Relaxed structures: P42/mnm ZnF2(100) on R-3m KLuS2(10-11)

4 cells of ZnF2(100) on 2 of KLuS2(10-11), with [012] along [01-1-1]; the film is strained by +1.3% and −3.0% in the plane and +1.3% along its normal. The learned potential PET-MAD placed the film on the substrate, for up to three pairs of terminations. DFT then relaxed up to 6 Å on each side of the interface, with the rest of the substrate held and the rest of the film rigid, and the same atoms of each slab alone.

The interface (64 F, 12 K, 12 Lu, 24 S and 32 Zn atoms), relaxed in r2SCAN+rVV10:
144
Lattice="-1.9641 7.3403 0 -7.8564 0 0 0 0 53.76" pbc="T T F"
K -5.919 4.393 7.166
S -7.83 6.631 7.985
S -3.957 6.55 8.038
Lu -7.874 0.524 9.069
Lu -3.914 0.577 9.107
S -5.906 2.347 9.768
S -1.95 2.295 9.803
K -7.899 4.645 10.484
K -3.886 4.625 10.509
S -5.902 6.961 11.494
S -1.954 6.964 11.487
Lu -5.893 1.324 12.296
Lu -1.962 1.312 12.295
S -7.856 2.914 13.197
S -3.928 2.914 13.197
K -5.892 5.238 13.981
K -1.964 5.238 13.981
S -5.892 0.222 14.765
S -1.964 0.222 14.765
Lu -7.856 1.831 15.662
Lu -3.928 1.831 15.662
S -5.892 3.439 16.558
S -1.964 3.439 16.558
K -7.856 5.764 17.342
K -3.928 5.764 17.342
S -7.856 0.747 18.127
S -3.928 0.747 18.127
Lu -5.892 2.356 19.023
Lu -1.964 2.356 19.023
S -7.856 3.965 19.919
S -3.928 3.965 19.919
K -5.892 6.289 20.703
K -1.964 6.289 20.703
S -5.892 1.273 21.488
S -1.964 1.273 21.488
Lu -3.963 2.862 22.338
Lu -7.864 2.865 22.362
S -5.938 4.464 23.349
S -1.993 4.489 23.282
K -3.965 6.789 24.052
K -7.923 6.661 24.705
S -4.004 1.679 24.752
S -7.936 1.751 24.779
Lu -2.13 3.241 25.596
Lu -5.918 3.195 25.693
S -4.019 4.984 26.518
S -7.992 4.39 27.012
F -2.452 2.475 27.54
F -5.408 2.635 27.713
F -6.828 7.302 27.763
F -7.728 1.23 27.864
K -2.303 0.095 28.189
Zn -4.176 4.173 28.574
Zn -0.824 2.819 28.659
Zn -7.288 5.637 28.685
Zn -6.064 1.103 28.803
F -5.8 4.891 29.68
F -8.382 6.784 29.845
F -3.435 3.225 29.983
F -1.144 1.556 30.072
F -8.411 4.201 30.166
F -3.203 6.007 30.213
F -3.744 0.441 30.359
F -6.125 2.263 30.369
Zn -1.942 0.229 31.298
Zn -4.289 2.058 31.348
Zn -9.382 5.727 31.258
Zn -6.767 3.927 31.36
F -7.532 5.55 32.208
F -0.154 0.008 32.277
F -5.041 3.693 32.276
F -2.616 1.796 32.395
F -5.298 0.959 32.735
F -7.742 2.808 32.71
F -2.357 4.593 32.665
F -4.821 6.418 32.696
Zn -7.079 1.148 33.665
Zn -1.678 2.983 33.665
Zn -4.133 4.818 33.665
Zn -6.588 6.653 33.665
F -1.02 1.328 34.603
F -3.475 3.163 34.603
F -5.93 4.998 34.603
F -8.385 6.834 34.603
F -3.72 0.411 35.098
F -6.175 2.246 35.098
F -8.63 4.081 35.098
F -3.229 5.916 35.098
Zn -1.923 0.23 36.037
Zn -4.378 2.065 36.037
Zn -6.833 3.9 36.037
Zn -9.288 5.736 36.037
F -0.128 0.049 36.976
F -2.583 1.884 36.976
F -5.038 3.719 36.976
F -7.493 5.554 36.976
F -5.284 0.966 37.466
F -7.739 2.801 37.466
F -2.338 4.636 37.466
F -4.793 6.471 37.466
Zn -7.079 1.148 38.408
Zn -1.678 2.983 38.408
Zn -4.133 4.818 38.408
Zn -6.588 6.653 38.408
F -1.02 1.328 39.346
F -3.475 3.163 39.346
F -5.93 4.998 39.346
F -8.385 6.834 39.346
F -3.72 0.411 39.84
F -6.175 2.246 39.84
F -8.63 4.081 39.84
F -3.229 5.916 39.84
Zn -1.923 0.23 40.78
Zn -4.378 2.065 40.78
Zn -6.833 3.9 40.78
Zn -9.288 5.736 40.78
F -0.112 0.066 41.691
F -2.567 1.901 41.691
F -5.022 3.736 41.691
F -7.477 5.571 41.691
F -5.267 0.988 42.245
F -7.722 2.823 42.245
F -2.32 4.658 42.245
F -4.776 6.493 42.245
Zn -7.083 1.143 43.152
Zn -1.682 2.978 43.152
Zn -4.137 4.813 43.152
Zn -6.592 6.648 43.152
F -1.063 1.271 44.034
F -3.518 3.107 44.034
F -5.973 4.942 44.034
F -8.428 6.777 44.034
F -3.805 0.316 44.677
F -6.26 2.151 44.677
F -8.715 3.986 44.677
F -3.314 5.822 44.677
Zn -1.908 0.255 45.542
Zn -4.363 2.09 45.542
Zn -6.818 3.925 45.542
Zn -9.273 5.76 45.542
F -2.771 1.646 46.537
F -5.226 3.481 46.537
F -7.681 5.316 46.537
F -2.28 7.151 46.537

The strained slab of P42/mnm ZnF2(100) alone (64 F and 32 Zn atoms), relaxed in r2SCAN+rVV10:
96
Lattice="-1.9641 7.3403 0 -7.8564 0 0 0 0 32" pbc="T T F"
F -5.623 0.642 6.683
F -8.078 2.477 6.683
F -2.677 4.312 6.683
F -5.132 6.147 6.683
Zn -7.212 1.091 7.681
Zn -1.81 2.926 7.681
Zn -4.265 4.761 7.681
Zn -6.72 6.596 7.681
F -1.249 1.154 8.549
F -3.704 2.989 8.549
F -6.16 4.824 8.549
F -8.615 6.659 8.549
F -3.911 0.274 9.188
F -6.366 2.109 9.188
F -8.821 3.944 9.188
F -3.42 5.779 9.188
Zn -2.077 0.141 10.073
Zn -4.532 1.976 10.073
Zn -6.987 3.811 10.073
Zn -1.586 5.646 10.072
F -2.716 1.819 10.982
F -5.171 3.654 10.982
F -7.627 5.489 10.982
F -2.225 7.324 10.982
F -5.417 0.897 11.532
F -7.872 2.732 11.532
F -2.47 4.567 11.532
F -4.926 6.402 11.532
Zn -7.227 1.063 12.446
Zn -1.825 2.898 12.446
Zn -4.281 4.733 12.446
Zn -6.736 6.568 12.446
F -1.167 1.243 13.384
F -3.622 3.078 13.384
F -6.077 4.913 13.384
F -8.533 6.748 13.384
F -3.868 0.326 13.878
F -6.323 2.161 13.878
F -8.778 3.996 13.878
F -3.377 5.831 13.878
Zn -2.07 0.145 14.817
Zn -4.525 1.98 14.817
Zn -6.98 3.815 14.817
Zn -1.579 5.65 14.817
F -2.73 1.798 15.756
F -5.185 3.633 15.756
F -7.64 5.469 15.756
F -2.239 7.304 15.756
F -5.431 0.881 16.247
F -7.887 2.716 16.247
F -2.485 4.551 16.247
F -4.941 6.386 16.247
Zn -7.227 1.063 17.189
Zn -1.825 2.898 17.189
Zn -4.281 4.733 17.189
Zn -6.736 6.568 17.189
F -1.167 1.243 18.127
F -3.622 3.078 18.127
F -6.077 4.913 18.127
F -8.533 6.748 18.127
F -3.868 0.326 18.621
F -6.323 2.161 18.621
F -8.778 3.996 18.621
F -3.377 5.831 18.621
Zn -2.07 0.145 19.56
Zn -4.525 1.98 19.56
Zn -6.98 3.815 19.56
Zn -1.579 5.65 19.56
F -2.714 1.816 20.472
F -5.17 3.651 20.472
F -7.625 5.486 20.472
F -2.223 7.321 20.472
F -5.414 0.903 21.026
F -7.869 2.738 21.026
F -2.468 4.573 21.026
F -4.923 6.408 21.026
Zn -7.231 1.058 21.933
Zn -1.83 2.893 21.933
Zn -4.285 4.728 21.933
Zn -6.74 6.563 21.933
F -1.21 1.186 22.814
F -3.665 3.022 22.814
F -6.12 4.857 22.814
F -8.575 6.692 22.814
F -3.952 0.231 23.457
F -6.407 2.066 23.457
F -8.863 3.901 23.457
F -3.461 5.736 23.457
Zn -2.055 0.17 24.323
Zn -4.51 2.005 24.323
Zn -6.965 3.84 24.323
Zn -1.564 5.675 24.323
F -2.918 1.561 25.317
F -5.373 3.396 25.317
F -7.828 5.231 25.317
F -2.427 7.066 25.317
